Relaxed structures from a DFT study of these cases:
- the Zr-C pair (Zr on Cu's site and interstitial C) in Cu (Fm-3m); 108-site supercell
- Zr on Cu's site in Cu (Fm-3m); 108-site supercell
- interstitial C in Cu (Fm-3m); 108-site supercell

They can include metastable forms, forms that only their symmetry keeps from distorting, and reference structures, such as a clean host or a free molecule. Many lattices were held, and may come from another functional. Learned potentials proposed many of the starting structures, and made any amorphous part.

A supercell with Zr in place of Cu (107 Cu and 1 Zr atoms), relaxed in r2SCAN:
108
Lattice="0 0 10.7158 10.7158 0 0 0 10.7158 0" pbc="T T T"
Cu 3.58 0 0
Zr 7.144 0 0
Cu 10.708 0 0
Cu 1.786 1.785 0
Cu 5.283 1.861 0
Cu 9.005 1.861 0
Cu 0.032 3.604 0
Cu 3.54 3.604 0
Cu 7.144 3.564 0
Cu 1.786 5.358 0
Cu 5.359 5.358 0
Cu 8.929 5.358 0
Cu 0.032 7.111 0
Cu 3.54 7.111 0
Cu 7.144 7.152 0
Cu 1.786 8.931 0
Cu 5.283 8.855 0
Cu 9.005 8.855 0
Cu 1.786 0 1.785
Cu 0.021 1.802 1.802
Cu 3.551 1.802 1.802
Cu 1.786 3.582 1.796
Cu 5.342 3.593 1.802
Cu 8.945 3.593 1.802
Cu 0.01 5.358 1.796
Cu 3.562 5.358 1.796
Cu 7.144 5.358 1.785
Cu 1.786 7.134 1.796
Cu 5.342 7.122 1.802
Cu 8.945 7.122 1.802
Cu 0.021 8.914 1.802
Cu 3.551 8.914 1.802
Cu 5.283 0 1.861
Cu 9.005 0 1.861
Cu 7.144 1.861 1.861
Cu 7.144 8.855 1.861
Cu 0.032 0 3.604
Cu 3.54 0 3.604
Cu 7.144 0 3.564
Cu 1.786 1.796 3.582
Cu 5.342 1.802 3.593
Cu 8.945 1.802 3.593
Cu 0.008 3.58 3.58
Cu 3.564 3.58 3.58
Cu 7.144 3.604 3.604
Cu 1.786 5.358 3.58
Cu 5.348 5.358 3.582
Cu 8.94 5.358 3.582
Cu 0.008 7.135 3.58
Cu 3.564 7.135 3.58
Cu 7.144 7.111 3.604
Cu 1.786 8.92 3.582
Cu 5.342 8.914 3.593
Cu 8.945 8.914 3.593
Cu 1.786 0 5.358
Cu 5.359 0 5.358
Cu 8.929 0 5.358
Cu 0.01 1.796 5.358
Cu 3.562 1.796 5.358
Cu 7.144 1.785 5.358
Cu 1.786 3.58 5.358
Cu 5.348 3.582 5.358
Cu 8.94 3.582 5.358
Cu 0.008 5.358 5.358
Cu 3.564 5.358 5.358
Cu 7.144 5.358 5.358
Cu 1.786 7.136 5.358
Cu 5.348 7.134 5.358
Cu 8.94 7.134 5.358
Cu 0.01 8.92 5.358
Cu 3.562 8.92 5.358
Cu 7.144 8.931 5.358
Cu 0.032 0 7.111
Cu 3.54 0 7.111
Cu 1.786 1.796 7.134
Cu 5.342 1.802 7.122
Cu 8.945 1.802 7.122
Cu 0.008 3.58 7.135
Cu 3.564 3.58 7.135
Cu 7.144 3.604 7.111
Cu 1.786 5.358 7.136
Cu 5.348 5.358 7.134
Cu 8.94 5.358 7.134
Cu 0.008 7.135 7.135
Cu 3.564 7.135 7.135
Cu 7.144 7.111 7.111
Cu 1.786 8.92 7.134
Cu 5.342 8.914 7.122
Cu 8.945 8.914 7.122
Cu 7.144 0 7.152
Cu 1.786 0 8.931
Cu 5.283 0 8.855
Cu 9.005 0 8.855
Cu 0.021 1.802 8.914
Cu 3.551 1.802 8.914
Cu 7.144 1.861 8.855
Cu 1.786 3.582 8.92
Cu 5.342 3.593 8.914
Cu 8.945 3.593 8.914
Cu 0.01 5.358 8.92
Cu 3.562 5.358 8.92
Cu 7.144 5.358 8.931
Cu 1.786 7.134 8.92
Cu 5.342 7.122 8.914
Cu 8.945 7.122 8.914
Cu 0.021 8.914 8.914
Cu 3.551 8.914 8.914
Cu 7.144 8.855 8.855

A supercell with Zr in place of Cu and interstitial C (1 C, 107 Cu and 1 Zr atoms), relaxed in r2SCAN:
109
Lattice="0 0 10.7158 10.7158 0 0 0 10.7158 0" pbc="T T T"
Cu 0.04 3.612 0.001
Cu 3.532 3.612 0.001
Cu 1.786 5.358 0.004
Cu 0.04 7.104 0.001
Cu 3.532 7.104 0.001
Cu 1.786 0 1.78
Cu 5.206 0 1.842
Cu 9.082 0 1.842
Cu 0.032 1.814 1.798
Cu 3.54 1.814 1.798
Cu 7.144 1.938 1.842
Cu 1.786 3.587 1.798
Cu 5.33 3.604 1.798
Cu 8.958 3.604 1.798
Cu 0.015 5.358 1.798
Cu 3.557 5.358 1.798
Cu 7.144 5.358 1.78
Cu 1.786 7.129 1.798
Cu 5.33 7.112 1.798
Cu 8.958 7.112 1.798
Cu 7.144 8.777 1.842
Cu 0.032 8.902 1.798
Cu 3.54 8.902 1.798
C 7.144 0 1.925
Cu 0.038 0 3.607
Cu 3.534 0 3.607
Cu 1.786 1.802 3.583
Cu 5.334 1.809 3.621
Cu 8.953 1.809 3.621
Cu 0.009 3.581 3.578
Cu 3.563 3.581 3.578
Cu 7.144 3.61 3.607
Cu 1.786 5.358 3.577
Cu 5.341 5.358 3.583
Cu 8.946 5.358 3.583
Cu 0.009 7.135 3.578
Cu 3.563 7.135 3.578
Cu 7.144 7.106 3.607
Cu 1.786 8.913 3.583
Cu 5.334 8.906 3.621
Cu 8.953 8.906 3.621
Cu 7.144 0 3.798
Cu 1.786 0 5.346
Cu 7.144 5.358 5.346
Cu 5.322 0 5.416
Cu 8.966 0 5.416
Cu 0.018 1.803 5.361
Cu 3.553 1.803 5.361
Cu 7.144 1.822 5.416
Cu 1.786 3.586 5.351
Cu 5.34 3.59 5.361
Cu 8.947 3.59 5.361
Cu 0.014 5.358 5.351
Cu 3.558 5.358 5.351
Cu 1.786 7.13 5.351
Cu 5.34 7.125 5.361
Cu 8.947 7.125 5.361
Cu 0.018 8.912 5.361
Cu 3.553 8.912 5.361
Cu 7.144 8.894 5.416
Cu 0.071 0 7.105
Cu 3.5 0 7.105
Cu 1.786 1.81 7.128
Cu 5.323 1.821 7.133
Cu 8.965 1.821 7.133
Cu 0.02 3.592 7.131
Cu 3.552 3.592 7.131
Cu 7.144 3.643 7.105
Cu 1.786 5.358 7.129
Cu 5.334 5.358 7.128
Cu 8.953 5.358 7.128
Cu 0.02 7.124 7.131
Cu 3.552 7.124 7.131
Cu 7.144 7.072 7.105
Cu 1.786 8.906 7.128
Cu 5.323 8.895 7.133
Cu 8.965 8.895 7.133
Cu 7.144 0 7.18
Cu 5.213 0 8.817
Cu 9.075 0 8.817
Cu 7.144 1.931 8.817
Cu 7.144 8.785 8.817
Cu 1.786 0 8.93
Cu 0.044 1.817 8.906
Cu 3.527 1.817 8.906
Cu 1.786 3.594 8.919
Cu 5.327 3.616 8.906
Cu 8.961 3.616 8.906
Cu 0.022 5.358 8.919
Cu 3.55 5.358 8.919
Cu 7.144 5.358 8.93
Cu 1.786 7.122 8.919
Cu 5.327 7.099 8.906
Cu 8.961 7.099 8.906
Cu 0.044 8.898 8.906
Cu 3.527 8.898 8.906
Zr 7.144 0 10.543
Cu 0.004 0 10.702
Cu 3.568 0 10.702
Cu 1.786 1.794 10.713
Cu 5.263 1.881 10.674
Cu 9.025 1.881 10.674
Cu 7.144 3.576 10.702
Cu 5.35 5.358 10.713
Cu 8.938 5.358 10.713
Cu 7.144 7.14 10.702
Cu 5.263 8.834 10.674
Cu 9.025 8.834 10.674
Cu 1.786 8.922 10.713

A supercell with Zr in place of Cu and interstitial C (1 C, 107 Cu and 1 Zr atoms), relaxed in r2SCAN:
109
Lattice="0 0 10.7158 10.7158 0 0 0 10.7158 0" pbc="T T T"
Cu 5.341 1.803 0.019
Zr 7.282 10.578 0.138
C 8.68 9.18 1.536
Cu 1.779 0.012 1.782
Cu 3.547 1.808 1.794
Cu 0.094 1.893 1.802
Cu 1.808 3.604 1.791
Cu 5.336 3.597 1.794
Cu 8.946 3.606 1.802
Cu 3.54 5.336 1.791
Cu 0.006 5.363 1.792
Cu 7.132 5.365 1.782
Cu 5.251 7.05 1.802
Cu 1.781 7.138 1.792
Cu 8.918 7.141 1.774
Cu 0.003 8.942 1.774
Cu 3.538 8.913 1.802
Cu 5.253 0.009 1.862
Cu 7.135 1.891 1.862
Cu 9.121 0.276 1.978
Cu 6.867 8.738 1.978
Cu 3.526 0.016 3.613
Cu 7.114 0.029 3.569
Cu 1.807 1.816 3.596
Cu 5.334 1.81 3.591
Cu 0.026 3.603 3.597
Cu 3.565 3.578 3.589
Cu 7.128 3.618 3.613
Cu 5.328 5.337 3.596
Cu 1.785 5.359 3.583
Cu 8.936 5.363 3.578
Cu 0.007 7.137 3.579
Cu 3.541 7.118 3.597
Cu 1.781 8.924 3.578
Cu 8.918 8.942 3.575
Cu 0.082 0.037 3.654
Cu 8.946 1.893 3.666
Cu 7.107 7.062 3.654
Cu 5.251 8.914 3.666
Cu 1.81 0.011 5.382
Cu 5.35 0.014 5.368
Cu 8.926 0.012 5.351
Cu 0.024 1.816 5.379
Cu 3.575 1.799 5.377
Cu 7.13 1.794 5.368
Cu 1.8 3.58 5.372
Cu 5.345 3.569 5.377
Cu 8.935 3.604 5.38
Cu 3.564 5.343 5.372
Cu 7.132 5.334 5.382
Cu 0.012 5.359 5.357
Cu 1.785 7.132 5.357
Cu 5.328 7.12 5.379
Cu 8.936 7.138 5.353
Cu 0.006 8.924 5.353
Cu 3.54 8.924 5.38
Cu 7.132 8.934 5.351
Cu 0.041 0.016 7.098
Cu 3.569 0.008 7.141
Cu 7.142 0.002 7.145
Cu 1.805 1.799 7.147
Cu 8.938 1.808 7.119
Cu 0.017 3.578 7.137
Cu 7.136 3.575 7.141
Cu 1.8 5.343 7.136
Cu 5.345 5.339 7.147
Cu 8.935 5.336 7.112
Cu 0.026 7.118 7.112
Cu 3.565 7.126 7.137
Cu 7.128 7.103 7.098
Cu 1.808 8.924 7.112
Cu 5.336 8.922 7.119
Cu 8.946 8.913 7.11
Cu 5.358 1.786 7.155
Cu 3.579 3.565 7.151
Cu 9.006 0.009 8.824
Cu 8.946 7.05 8.823
Cu 0.094 8.914 8.823
Cu 7.135 8.854 8.824
Cu 1.796 0.014 8.922
Cu 0.019 1.81 8.906
Cu 3.584 1.786 8.93
Cu 7.163 1.803 8.913
Cu 1.805 3.569 8.917
Cu 5.358 3.56 8.93
Cu 8.938 3.597 8.908
Cu 0.024 5.337 8.9
Cu 3.575 5.339 8.917
Cu 7.13 5.348 8.922
Cu 1.807 7.12 8.9
Cu 5.334 7.125 8.906
Cu 3.547 8.922 8.908
Cu 5.341 10.697 8.913
Cu 9.121 8.738 10.439
Cu 3.573 0.002 10.714
Cu 10.713 0.029 10.686
Cu 1.796 1.794 10.702
Cu 9.006 1.891 10.707
Cu 0.041 3.618 10.7
Cu 3.569 3.575 10.708
Cu 7.142 3.571 10.714
Cu 1.81 5.334 10.704
Cu 5.35 5.348 10.702
Cu 8.926 5.365 10.704
Cu 0.082 7.062 10.679
Cu 3.526 7.103 10.7
Cu 7.114 7.147 10.686
Cu 1.779 8.934 10.704
Cu 5.253 8.854 10.707

A supercell with Zr in place of Cu and interstitial C (1 C, 107 Cu and 1 Zr atoms), relaxed in r2SCAN:
109
Lattice="0 0 10.7158 10.7158 0 0 0 10.7158 0" pbc="T T T"
Zr 7.162 0 0.023
Cu 10.665 0 0.036
Cu 1.764 1.802 0.023
Cu 5.307 1.888 0.025
Cu 9 1.876 0.016
Cu 0.025 3.613 0.008
Cu 3.54 3.624 0.018
Cu 7.152 3.572 0.004
Cu 1.774 5.358 0.013
Cu 5.37 5.358 0.012
Cu 8.928 5.358 0.007
Cu 0.025 7.103 0.008
Cu 3.54 7.092 0.018
Cu 7.152 7.144 0.004
Cu 5.307 8.828 0.025
Cu 9 8.84 0.016
Cu 1.764 8.914 0.023
Cu 3.606 0 0.102
Cu 1.774 0 1.807
Cu 0.012 1.807 1.811
Cu 3.553 1.813 1.824
Cu 1.78 3.587 1.802
Cu 5.347 3.603 1.812
Cu 8.943 3.602 1.808
Cu 0.001 5.358 1.802
Cu 3.56 5.358 1.805
Cu 7.148 5.358 1.79
Cu 1.78 7.129 1.802
Cu 5.347 7.112 1.812
Cu 8.943 7.114 1.808
Cu 0.012 8.909 1.811
Cu 3.553 8.903 1.824
Cu 5.306 0 1.891
Cu 8.996 0 1.881
Cu 7.148 1.87 1.869
Cu 7.148 8.845 1.869
Cu 0.026 0 3.604
Cu 3.543 0 3.614
Cu 7.154 0 3.566
Cu 1.777 1.806 3.58
Cu 5.354 1.814 3.598
Cu 8.945 1.81 3.592
Cu 0.001 3.587 3.579
Cu 3.56 3.588 3.579
Cu 7.148 3.61 3.603
Cu 1.776 5.358 3.578
Cu 5.352 5.358 3.581
Cu 8.937 5.358 3.58
Cu 0.001 7.129 3.579
Cu 3.56 7.128 3.579
Cu 7.148 7.105 3.603
Cu 1.777 8.91 3.58
Cu 5.354 8.902 3.598
Cu 8.945 8.906 3.592
Cu 1.771 0 5.339
Cu 5.383 0 5.338
Cu 8.934 0 5.343
Cu 0.003 1.804 5.347
Cu 3.562 1.815 5.335
Cu 7.157 1.792 5.348
Cu 5.354 3.591 5.349
Cu 0 5.358 5.35
Cu 3.563 5.358 5.346
Cu 5.354 7.124 5.349
Cu 0.003 8.912 5.347
Cu 3.562 8.901 5.335
Cu 7.157 8.924 5.348
Cu 1.779 3.587 5.351
Cu 8.939 3.588 5.35
Cu 7.15 5.358 5.352
Cu 1.779 7.129 5.351
Cu 8.939 7.128 5.35
Cu 3.556 0 7.008
Cu 0.007 0 7.085
Cu 7.187 0 7.13
Cu 1.764 1.815 7.118
Cu 5.371 1.827 7.094
Cu 8.95 1.812 7.11
Cu 0 3.591 7.128
Cu 3.565 3.601 7.117
Cu 7.153 3.608 7.107
Cu 1.775 5.358 7.124
Cu 5.362 5.358 7.122
Cu 8.938 5.358 7.127
Cu 0 7.125 7.128
Cu 3.565 7.115 7.117
Cu 7.153 7.108 7.107
Cu 1.764 8.901 7.118
Cu 5.371 8.889 7.094
Cu 8.95 8.904 7.11
Cu 5.402 0 8.806
Cu 1.613 0 8.94
C 3.492 0 8.91
Cu 9.024 0 8.862
Cu 10.704 1.833 8.917
Cu 3.559 1.912 8.922
Cu 7.169 1.863 8.858
Cu 1.766 3.605 8.921
Cu 5.365 3.614 8.912
Cu 8.941 3.603 8.914
Cu 3.564 5.358 8.92
Cu 7.153 5.358 8.929
Cu 10.712 5.358 8.921
Cu 1.766 7.111 8.921
Cu 5.365 7.102 8.912
Cu 8.941 7.113 8.914
Cu 3.559 8.804 8.922
Cu 7.169 8.853 8.858
Cu 10.704 8.883 8.917
